Relaxed surfaces of MgAl2Si2 (P-3m1)

Miller indices refer to the conventional cell with roughly a = 4.0 Å, c = 6.7 Å. A slab's termination, or an adsorbate's site, needn't be the most stable one. Unless it was free, the lattice is the bulk crystal's, which may come from another functional.

A (01-11) slab (10 Al, 5 Mg and 10 Si atoms), relaxed in r2SCAN:
25
Lattice="4.065 0 0 -2.0325 7.5376 0 0 0 28.6427" pbc="T T F"
Al 2.033 4.329 7.437
Si 0 5.614 7.756
Si 2.033 2.03 8.174
Mg 0 0.094 8.279
Al 0 3.228 9.05
Al 0 5.873 10.267
Si 2.033 7.159 10.951
Mg 2.033 1.672 11.1
Si 0 3.631 11.506
Al 2.033 4.886 12.173
Al 0 0.027 13.394
Si 2.033 1.288 14.025
Mg 0 3.288 14.321
Si 2.033 5.288 14.618
Al 0 6.549 15.249
Al 2.033 1.691 16.47
Si 0 2.945 17.137
Mg 2.033 4.905 17.543
Si 0 6.955 17.692
Al 0 0.704 18.375
Al 0 3.348 19.593
Mg 0 6.482 20.364
Si 2.033 4.546 20.469
Si 0 0.963 20.887
Al 2.033 2.248 21.206

A (01-12) slab (24 Al, 12 Mg and 24 Si atoms), relaxed in r2SCAN:
60
Lattice="8.13 0 0 0 9.6951 0 0 0 28.8409" pbc="T T F"
Si 1.979 7.658 7.428
Si 6.151 7.658 7.428
Mg 0 9.323 7.484
Al 0 6.229 7.587
Al 4.065 6.495 7.563
Si 4.065 4.548 8.989
Si 0 4.357 9.103
Al 1.994 5.879 9.473
Al 6.136 5.879 9.473
Mg 2.135 2.665 9.74
Mg 5.995 2.665 9.74
Al 2.051 8.843 9.69
Al 6.079 8.843 9.69
Si 0 0.624 9.913
Si 4.065 0.584 9.91
Si 2.029 7.126 11.622
Si 6.102 7.126 11.622
Al 0 8.517 11.816
Al 4.065 8.53 11.846
Mg 0 5.121 11.916
Mg 4.065 5.141 11.89
Al 4.065 1.664 12.173
Al 0 1.752 12.15
Si 2.053 3.133 12.411
Si 6.077 3.133 12.411
Si 0 9.668 14.014
Si 4.065 9.621 14.082
Al 2.047 1.338 14.262
Al 6.083 1.338 14.262
Mg 2.01 7.67 14.42
Mg 6.121 7.67 14.42
Al 2.047 4.306 14.579
Al 6.083 4.306 14.579
Si 0 5.671 14.827
Si 4.065 5.718 14.759
Si 2.053 2.511 16.43
Si 6.077 2.511 16.43
Al 0 3.892 16.69
Al 4.065 3.98 16.668
Mg 0 0.523 16.925
Mg 4.065 0.503 16.95
Al 0 6.822 17.025
Al 4.065 6.81 16.995
Si 2.029 8.214 17.219
Si 6.102 8.214 17.219
Si 0 5.021 18.928
Si 4.065 5.061 18.931
Mg 2.135 2.98 19.1
Mg 5.995 2.98 19.1
Al 2.051 6.497 19.151
Al 6.079 6.497 19.151
Al 1.994 9.46 19.368
Al 6.136 9.46 19.368
Si 0 1.287 19.738
Si 4.065 1.097 19.851
Al 4.065 8.844 21.278
Al 0 9.11 21.254
Mg 0 6.017 21.357
Si 1.979 7.682 21.413
Si 6.151 7.682 21.413
